Relaxed structures: F-43m BeSe(110) on R-3m B(01-12)

4 cells of BeSe(110) on 3 of B(01-12), with [001] along [01-1-1]; the film is strained by +0.7% and −2.3% in the plane and +0.8% along its normal. The learned potential PET-MAD placed the film on the substrate, for up to three pairs of terminations. DFT then relaxed up to 6 Å on each side of the interface, with the rest of the substrate held and the rest of the film rigid, and the same atoms of each slab alone.

The strained slab of F-43m BeSe(110) alone (40 Be and 40 Se atoms), relaxed in r2SCAN+rVV10:
80
Lattice="0 5.0373 0 -14.688 0 0 0 0 30.24" pbc="T T F"
Se -12.892 0.844 6.735
Se -9.22 0.844 6.735
Se -5.548 0.844 6.735
Se -1.876 0.844 6.735
Be -11.056 4.891 7.278
Be -7.384 4.891 7.278
Be -3.712 4.891 7.278
Be -0.04 4.891 7.278
Be -12.892 2.011 8.633
Be -9.22 2.011 8.633
Be -5.548 2.011 8.633
Be -1.876 2.011 8.633
Se -11.056 3.277 8.711
Se -7.384 3.277 8.711
Se -3.712 3.277 8.711
Se -0.04 3.277 8.711
Se -12.892 0.771 10.521
Se -9.22 0.771 10.521
Se -5.548 0.771 10.521
Se -1.876 0.771 10.521
Be -11.056 4.544 10.552
Be -7.384 4.544 10.552
Be -3.712 4.544 10.552
Be -0.04 4.544 10.552
Be -12.893 2.018 12.365
Be -9.22 2.018 12.365
Be -5.548 2.018 12.365
Be -1.876 2.018 12.365
Se -11.056 3.278 12.365
Se -7.385 3.278 12.365
Se -3.712 3.278 12.365
Se -0.041 3.278 12.365
Se -12.893 0.759 14.202
Se -9.22 0.759 14.202
Se -5.548 0.759 14.202
Se -1.876 0.759 14.202
Be -11.056 4.537 14.202
Be -7.385 4.537 14.202
Be -3.712 4.537 14.202
Be -0.041 4.537 14.202
Be -12.893 2.018 16.04
Be -9.22 2.018 16.04
Be -5.548 2.018 16.04
Be -1.876 2.018 16.04
Se -11.056 3.278 16.04
Se -7.385 3.278 16.04
Se -3.712 3.278 16.04
Se -0.041 3.278 16.04
Se -12.893 0.759 17.877
Se -9.22 0.759 17.877
Se -5.548 0.759 17.877
Se -1.876 0.759 17.877
Be -11.056 4.537 17.877
Be -7.385 4.537 17.877
Be -3.712 4.537 17.877
Be -0.041 4.537 17.877
Be -12.891 2.024 19.687
Be -9.219 2.024 19.687
Be -5.547 2.024 19.687
Be -1.875 2.024 19.687
Se -11.056 3.286 19.713
Se -7.384 3.286 19.713
Se -3.712 3.286 19.713
Se -0.04 3.286 19.713
Se -12.891 0.758 21.525
Se -9.219 0.758 21.525
Se -5.547 0.758 21.525
Se -1.875 0.758 21.525
Be -11.054 4.526 21.596
Be -7.382 4.526 21.596
Be -3.71 4.526 21.596
Be -0.038 4.526 21.596
Be -12.89 2.386 22.948
Be -9.219 2.386 22.948
Be -5.546 2.386 22.948
Be -1.875 2.386 22.948
Se -11.054 3.369 23.498
Se -7.382 3.369 23.498
Se -3.71 3.369 23.498
Se -0.038 3.369 23.498
